Relaxed point defects in LaAcTeO2 (Cmcm)

Each is one defect in a periodic cell, named by the atoms that it adds and removes. Nearby atoms may have rearranged, and its site needn't be the most stable one. Unless it was free, the lattice is the bulk crystal's, which may come from another functional.

Sr in place of one La atom (Ac12La11O24SrTe12, charge -1), relaxed in r2SCAN:
60
Lattice="0 0 -11.8693 8.9081 6.7074 -5.9347 8.9081 -6.7074 -5.9347" pbc="T T T"
O 16.307 -0.05 -20.718
La 11.883 -1.15 -19.297
Ac 14.865 1.293 -19.306
Te 11.877 3.351 -19.298
O 10.424 0.004 -17.807
O 13.333 -0.002 -17.809
O 16.364 0.02 -17.794
Sr 8.906 -5.495 -16.323
Te 11.897 -3.338 -16.325
Ac 8.909 -1.303 -16.324
Ac 14.862 -1.288 -16.325
La 11.883 1.152 -16.324
Te 8.91 3.325 -16.326
O 16.362 0.013 -14.855
O 4.479 -0.001 -14.838
O 7.391 0.001 -14.842
O 10.424 -0.004 -14.842
O 13.335 0.003 -14.841
La 11.885 -1.151 -13.351
La 5.934 -1.15 -13.351
Ac 8.906 1.298 -13.359
Te 5.938 3.35 -13.352
Te 11.878 3.351 -13.352
La 8.907 5.573 -13.386
Te 8.909 -3.315 -13.33
Ac 2.949 1.294 -13.342
Ac 14.864 1.295 -13.344
O 1.505 -0.05 -11.928
O 4.498 0.011 -11.87
O 7.393 0.002 -11.873
O 10.421 0.008 -11.874
O 13.317 0.006 -11.873
O 16.308 -0.044 -11.93
La 8.908 -5.538 -10.39
Te 5.929 -3.353 -10.392
Te 11.88 -3.354 -10.387
Ac 2.941 -1.28 -10.387
Ac 8.909 -1.295 -10.39
Ac 14.876 -1.279 -10.39
La 5.934 1.161 -10.389
La 11.878 1.16 -10.39
Te 8.909 3.337 -10.387
O 4.498 0.005 -8.906
O 7.394 0.006 -8.904
O 10.42 0.002 -8.906
O 13.317 0.011 -8.907
O 1.506 -0.045 -8.849
Te 8.906 -3.319 -7.44
La 5.933 -1.151 -7.425
Ac 2.951 1.292 -7.434
Ac 8.905 1.3 -7.422
Te 5.938 3.348 -7.427
La 8.908 5.571 -7.391
O 1.452 0.011 -5.924
O 4.481 0.002 -5.937
O 7.39 -0.004 -5.937
Te 5.919 -3.339 -4.457
Ac 2.954 -1.289 -4.453
La 5.928 1.152 -4.455
O 1.452 0.018 -2.984

Sr in place of one La atom (Ac12La11O24SrTe12, charge +1), loosely relaxed in r2SCAN:
60
Lattice="0 0 -11.8693 8.9081 6.7074 -5.9347 8.9081 -6.7074 -5.9347" pbc="T T T"
O 16.305 -0.017 -20.7
La 11.867 -1.162 -19.297
Ac 14.837 1.314 -19.271
Te 11.844 3.398 -19.294
O 10.42 -0.001 -17.805
O 13.318 0.001 -17.811
O 16.358 0.023 -17.786
Ac 14.82 -1.307 -16.366
Te 11.884 -3.367 -16.33
Ac 8.909 -1.29 -16.319
La 11.865 1.164 -16.326
Te 8.911 3.29 -16.297
Sr 8.91 -5.228 -16.032
O 16.364 -0.049 -14.854
O 7.371 -0.015 -14.833
O 10.446 -0.021 -14.832
O 13.366 0.036 -14.839
Ac 2.911 1.322 -13.429
Ac 8.907 1.272 -13.362
Ac 14.9 1.325 -13.428
Te 5.897 3.333 -13.362
Te 11.918 3.331 -13.357
La 8.906 5.57 -13.358
Te 8.908 -3.279 -13.257
La 5.884 -1.135 -13.35
La 11.936 -1.136 -13.349
O 0.771 -0.049 -11.881
O 4.302 0.013 -11.875
O 7.331 -0.001 -11.873
O 10.484 0.007 -11.873
O 13.513 0.006 -11.874
O 17.053 -0.043 -11.881
Te 8.904 3.298 -10.461
La 8.907 -5.537 -10.412
Te 5.886 -3.342 -10.378
Te 11.919 -3.34 -10.372
Ac 8.907 -1.273 -10.387
La 5.879 1.141 -10.392
La 11.931 1.14 -10.392
Ac 2.893 -1.309 -10.296
Ac 14.92 -1.309 -10.293
O 4.465 -0.025 -8.909
O 7.372 0.021 -8.913
O 10.439 0.015 -8.912
O 13.345 -0.021 -8.906
O 1.504 -0.017 -8.831
La 8.905 5.272 -7.723
Te 8.905 -3.3 -7.471
La 5.947 -1.163 -7.427
Ac 2.974 1.311 -7.401
Ac 8.905 1.27 -7.419
Te 5.963 3.395 -7.42
O 1.456 0.013 -5.915
O 4.497 0.007 -5.942
O 7.394 -0.01 -5.937
Te 5.935 -3.371 -4.458
Ac 2.997 -1.309 -4.496
La 5.947 1.163 -4.456
O 1.452 -0.051 -2.983
O 4.451 0.031 -2.97
